Relaxed structures from a DFT study of SiH2Br2 adsorbed on Si-terminated tetragonal MoSi2(112)

They can include metastable forms and reference structures, such as a clean host or a free molecule. Learned potentials proposed many of the starting structures, and made any amorphous part.

A slab (Br2H2Mo24Si61), relaxed in rev-vdW-DF2 with the first 48 atoms held:
89
Lattice="12.8556 0 0 -3.222 9.6417 0 0 0 25" pbc="T T F"
Si 3.178 3.18 6
Si 9.606 3.18 6
Si -0.039 6.394 6
Si 6.389 6.394 6
Si 3.172 9.608 6
Si 9.6 9.608 6
Si 5.609 2.397 6.673
Si 12.036 2.397 6.673
Si 2.392 5.611 6.673
Si 8.82 5.611 6.673
Si -0.825 8.825 6.673
Si 5.603 8.825 6.673
Mo 1.581 1.583 7.321
Mo 8.009 1.583 7.321
Mo 4.793 4.797 7.321
Mo 11.22 4.797 7.321
Mo 1.576 8.011 7.321
Mo 8.004 8.011 7.321
Si 3.982 0.769 7.968
Si 10.41 0.769 7.968
Si 0.765 3.983 7.968
Si 7.193 3.983 7.968
Si 3.977 7.197 7.968
Si 10.404 7.197 7.968
Si 3.196 3.199 8.641
Si 9.624 3.199 8.641
Si -0.02 6.413 8.641
Si 6.407 6.413 8.641
Si 3.191 9.627 8.641
Si 9.619 9.627 8.641
Mo 5.597 2.385 9.289
Mo 12.024 2.385 9.289
Mo 2.38 5.599 9.289
Mo 8.808 5.599 9.289
Mo -0.836 8.813 9.289
Mo 5.591 8.813 9.289
Si 1.57 1.571 9.937
Si 7.997 1.571 9.937
Si 4.781 4.785 9.937
Si 11.209 4.785 9.937
Si 1.564 7.999 9.937
Si 7.992 7.999 9.937
Si 4 0.787 10.609
Si 10.428 0.787 10.609
Si 0.784 4.001 10.609
Si 7.212 4.001 10.609
Si 3.995 7.215 10.609
Si 10.423 7.215 10.609
Mo 3.188 3.189 11.263
Mo 9.618 3.189 11.268
Mo -0.027 6.402 11.265
Mo 6.399 6.404 11.265
Mo 3.182 9.616 11.262
Mo 9.61 9.618 11.262
Si 8.813 5.624 11.832
Si -0.824 8.835 11.841
Si 5.606 2.404 11.85
Si 12.037 2.4 11.854
Si 2.392 5.616 11.852
Si 5.604 8.83 11.854
Si 1.593 1.572 12.729
Si 8.018 1.568 12.725
Si 4.802 4.784 12.731
Si 11.24 4.782 12.715
Si 1.589 7.996 12.727
Si 8.012 7.999 12.733
Mo 4.025 0.808 13.171
Mo 10.453 0.807 13.171
Mo 0.807 4.021 13.171
Mo 7.234 4.02 13.165
Mo -2.408 7.236 13.159
Mo 4.019 7.236 13.168
Si 3.221 3.15 13.862
Si 9.644 3.134 13.868
Si 0 6.358 13.868
Si 6.434 6.36 13.868
Si 3.216 9.578 13.86
Si 9.648 9.576 13.854
Si -0.597 2.293 14.336
Si 5.832 2.3 14.326
Si 2.61 5.515 14.33
Si 9.076 5.485 14.282
Si -0.602 8.717 14.309
Si 5.813 8.729 14.336
H 8.409 8.223 16.124
Si 8.904 7.782 17.454
Br 8.712 5.553 17.555
Br -1.822 8.389 17.683
H 8.142 8.338 18.599

A slab (Br2H2Mo24Si61), relaxed in rev-vdW-DF2 with the first 48 atoms held:
89
Lattice="12.8556 0 0 -3.222 9.6417 0 0 0 25" pbc="T T F"
Si 3.178 3.18 6
Si 9.606 3.18 6
Si -0.039 6.394 6
Si 6.389 6.394 6
Si 3.172 9.608 6
Si 9.6 9.608 6
Si 5.609 2.397 6.673
Si 12.036 2.397 6.673
Si 2.392 5.611 6.673
Si 8.82 5.611 6.673
Si -0.825 8.825 6.673
Si 5.603 8.825 6.673
Mo 1.581 1.583 7.321
Mo 8.009 1.583 7.321
Mo 4.793 4.797 7.321
Mo 11.22 4.797 7.321
Mo 1.576 8.011 7.321
Mo 8.004 8.011 7.321
Si 3.982 0.769 7.968
Si 10.41 0.769 7.968
Si 0.765 3.983 7.968
Si 7.193 3.983 7.968
Si 3.977 7.197 7.968
Si 10.404 7.197 7.968
Si 3.196 3.199 8.641
Si 9.624 3.199 8.641
Si -0.02 6.413 8.641
Si 6.407 6.413 8.641
Si 3.191 9.627 8.641
Si 9.619 9.627 8.641
Mo 5.597 2.385 9.289
Mo 12.024 2.385 9.289
Mo 2.38 5.599 9.289
Mo 8.808 5.599 9.289
Mo -0.836 8.813 9.289
Mo 5.591 8.813 9.289
Si 1.57 1.571 9.937
Si 7.997 1.571 9.937
Si 4.781 4.785 9.937
Si 11.209 4.785 9.937
Si 1.564 7.999 9.937
Si 7.992 7.999 9.937
Si 4 0.787 10.609
Si 10.428 0.787 10.609
Si 0.784 4.001 10.609
Si 7.212 4.001 10.609
Si 3.995 7.215 10.609
Si 10.423 7.215 10.609
Mo 3.189 3.188 11.265
Mo 9.616 3.19 11.265
Mo -0.029 6.404 11.262
Mo 6.399 6.402 11.262
Mo 3.183 9.617 11.263
Mo 9.612 9.617 11.268
Si 12.03 2.409 11.832
Si 2.393 5.621 11.841
Si 5.609 2.402 11.852
Si 8.82 5.616 11.854
Si -0.824 8.828 11.854
Si 5.601 8.831 11.85
Si 1.6 1.568 12.715
Si 8.019 1.57 12.732
Si 4.806 4.782 12.728
Si 11.229 4.786 12.733
Si 1.587 8.001 12.729
Si 8.012 7.995 12.726
Mo 4.023 0.807 13.171
Mo 10.451 0.806 13.165
Mo 0.808 4.022 13.159
Mo 7.235 4.022 13.168
Mo -2.407 7.235 13.171
Mo 4.019 7.236 13.171
Si 3.217 3.145 13.867
Si 9.651 3.147 13.867
Si 0.01 6.363 13.854
Si 6.433 6.364 13.861
Si 3.216 9.578 13.861
Si 9.639 9.563 13.868
Si -0.567 2.274 14.283
Si 5.824 2.303 14.331
Si 2.611 5.506 14.309
Si 9.028 5.516 14.337
Si -0.605 8.724 14.337
Si 5.826 8.728 14.326
H -1.206 5.032 16.128
Si -0.713 4.578 17.454
Br 11.918 2.353 17.558
Br 1.429 5.152 17.672
H -1.458 5.147 18.603

A slab (Br2H2Mo24Si61), relaxed in rev-vdW-DF2 with the first 48 atoms held:
89
Lattice="12.8556 0 0 -3.222 9.6417 0 0 0 25" pbc="T T F"
Si 3.178 3.18 6
Si 9.606 3.18 6
Si -0.039 6.394 6
Si 6.389 6.394 6
Si 3.172 9.608 6
Si 9.6 9.608 6
Si 5.609 2.397 6.673
Si 12.036 2.397 6.673
Si 2.392 5.611 6.673
Si 8.82 5.611 6.673
Si -0.825 8.825 6.673
Si 5.603 8.825 6.673
Mo 1.581 1.583 7.321
Mo 8.009 1.583 7.321
Mo 4.793 4.797 7.321
Mo 11.22 4.797 7.321
Mo 1.576 8.011 7.321
Mo 8.004 8.011 7.321
Si 3.982 0.769 7.968
Si 10.41 0.769 7.968
Si 0.765 3.983 7.968
Si 7.193 3.983 7.968
Si 3.977 7.197 7.968
Si 10.404 7.197 7.968
Si 3.196 3.199 8.641
Si 9.624 3.199 8.641
Si -0.02 6.413 8.641
Si 6.407 6.413 8.641
Si 3.191 9.627 8.641
Si 9.619 9.627 8.641
Mo 5.597 2.385 9.289
Mo 12.024 2.385 9.289
Mo 2.38 5.599 9.289
Mo 8.808 5.599 9.289
Mo -0.836 8.813 9.289
Mo 5.591 8.813 9.289
Si 1.57 1.571 9.937
Si 7.997 1.571 9.937
Si 4.781 4.785 9.937
Si 11.209 4.785 9.937
Si 1.564 7.999 9.937
Si 7.992 7.999 9.937
Si 4 0.787 10.609
Si 10.428 0.787 10.609
Si 0.784 4.001 10.609
Si 7.212 4.001 10.609
Si 3.995 7.215 10.609
Si 10.423 7.215 10.609
Mo 3.189 3.188 11.265
Mo 9.616 3.19 11.265
Mo -0.029 6.404 11.262
Mo 6.399 6.402 11.262
Mo 3.183 9.617 11.263
Mo 9.612 9.617 11.268
Si 12.03 2.41 11.832
Si 2.392 5.621 11.841
Si 5.609 2.402 11.852
Si 8.82 5.616 11.854
Si -0.824 8.828 11.854
Si 5.601 8.831 11.85
Si 1.6 1.568 12.715
Si 8.019 1.57 12.732
Si 4.806 4.782 12.727
Si 11.229 4.786 12.733
Si 1.588 8 12.729
Si 8.012 7.996 12.725
Mo 4.024 0.808 13.171
Mo 10.45 0.806 13.166
Mo 0.808 4.022 13.159
Mo 7.235 4.022 13.168
Mo -2.407 7.235 13.171
Mo 4.019 7.236 13.171
Si 3.217 3.145 13.867
Si 9.651 3.147 13.867
Si 0.01 6.363 13.854
Si 6.433 6.364 13.861
Si 3.217 9.578 13.862
Si 9.639 9.563 13.868
Si -0.565 2.273 14.283
Si 5.826 2.302 14.331
Si 2.613 5.505 14.309
Si 9.028 5.517 14.336
Si -0.604 8.723 14.336
Si 5.826 8.728 14.326
H -1.213 5.027 16.133
Si -0.715 4.574 17.458
Br 11.928 2.347 17.556
Br 1.423 5.159 17.674
H -1.463 5.135 18.609

A slab (Br2H2Mo24Si61), relaxed in rev-vdW-DF2 with the first 48 atoms held:
89
Lattice="12.8556 0 0 -3.222 9.6417 0 0 0 25" pbc="T T F"
Si 3.178 3.18 6
Si 9.606 3.18 6
Si -0.039 6.394 6
Si 6.389 6.394 6
Si 3.172 9.608 6
Si 9.6 9.608 6
Si 5.609 2.397 6.673
Si 12.036 2.397 6.673
Si 2.392 5.611 6.673
Si 8.82 5.611 6.673
Si -0.825 8.825 6.673
Si 5.603 8.825 6.673
Mo 1.581 1.583 7.321
Mo 8.009 1.583 7.321
Mo 4.793 4.797 7.321
Mo 11.22 4.797 7.321
Mo 1.576 8.011 7.321
Mo 8.004 8.011 7.321
Si 3.982 0.769 7.968
Si 10.41 0.769 7.968
Si 0.765 3.983 7.968
Si 7.193 3.983 7.968
Si 3.977 7.197 7.968
Si 10.404 7.197 7.968
Si 3.196 3.199 8.641
Si 9.624 3.199 8.641
Si -0.02 6.413 8.641
Si 6.407 6.413 8.641
Si 3.191 9.627 8.641
Si 9.619 9.627 8.641
Mo 5.597 2.385 9.289
Mo 12.024 2.385 9.289
Mo 2.38 5.599 9.289
Mo 8.808 5.599 9.289
Mo -0.836 8.813 9.289
Mo 5.591 8.813 9.289
Si 1.57 1.571 9.937
Si 7.997 1.571 9.937
Si 4.781 4.785 9.937
Si 11.209 4.785 9.937
Si 1.564 7.999 9.937
Si 7.992 7.999 9.937
Si 4 0.787 10.609
Si 10.428 0.787 10.609
Si 0.784 4.001 10.609
Si 7.212 4.001 10.609
Si 3.995 7.215 10.609
Si 10.423 7.215 10.609
Mo 3.19 3.189 11.267
Mo 9.616 3.189 11.262
Mo -0.029 6.404 11.264
Mo 6.399 6.402 11.262
Mo 3.183 9.617 11.262
Mo 9.611 9.616 11.262
Si 12.034 2.404 11.845
Si 2.388 5.623 11.832
Si 5.604 8.833 11.849
Si 5.61 2.399 11.853
Si 8.82 5.617 11.852
Si -0.825 8.831 11.854
Si 1.592 1.569 12.728
Si 8.019 1.57 12.733
Si 4.811 4.785 12.718
Si 11.229 4.784 12.731
Si 1.585 7.999 12.735
Si 8.014 7.997 12.732
Mo 4.025 0.806 13.169
Mo 10.452 0.807 13.17
Mo 0.807 4.022 13.161
Mo 7.234 4.022 13.169
Mo -2.409 7.236 13.169
Mo 4.021 7.236 13.166
Si 3.217 3.139 13.868
Si 9.648 3.152 13.861
Si 0.004 6.36 13.863
Si 6.433 6.365 13.86
Si 3.216 9.579 13.861
Si 9.647 9.575 13.86
Si -0.594 2.295 14.31
Si 5.816 2.306 14.334
Si 2.626 5.497 14.286
Si 9.028 5.519 14.333
Si -0.607 8.724 14.337
Si 5.814 8.73 14.327
H -0.307 3.998 17.031
Br 1.909 1.91 17.226
Br 2.271 5.533 17.524
Si 0.906 3.79 17.86
H 0.632 3.718 19.316
